Relaxed structures: Cr4NiGaS8

In Cr4NiGaS8, every Cr atom was replaced by Mo or W. Each began in the structure of Cr4NiGaS8, and the atoms and the lattice relaxed within its symmetry.

Mo4NiGaS8 (F-43m), relaxed in r2SCAN:
{"group": "F-43m", "cell": {"a": 9.896}, "sites": [["Ga", "4c", 0.25, 0.25, 0.25], ["Mo", "16e", 0.1476, 0.1476, 0.6476], ["Ni", "4a", 0, 0, 0], ["S", "16e", 0.1151, 0.1151, 0.3849], ["S", "16e", 0.1209, 0.1209, 0.8791]]}

Mo4NiGaS8 (F-43m), held on the lattice of Cr4NiGaS8, relaxed in PBEsol:
{"group": "F-43m", "cell": {"a": 9.722}, "sites": [["Ga", "4c", 0.25, 0.25, 0.25], ["Mo", "16e", 0.1462, 0.1462, 0.6462], ["Ni", "4a", 0, 0, 0], ["S", "16e", 0.1137, 0.1137, 0.3863], ["S", "16e", 0.1204, 0.1204, 0.8796]]}

Mo4NiGaS8 (F-43m), held on the lattice of Cr4NiGaS8, relaxed in r2SCAN:
{"group": "F-43m", "cell": {"a": 9.915}, "sites": [["Ga", "4c", 0.25, 0.25, 0.25], ["Mo", "16e", 0.1477, 0.1477, 0.6477], ["Ni", "4a", 0, 0, 0], ["S", "16e", 0.1151, 0.1151, 0.3849], ["S", "16e", 0.121, 0.121, 0.879]]}
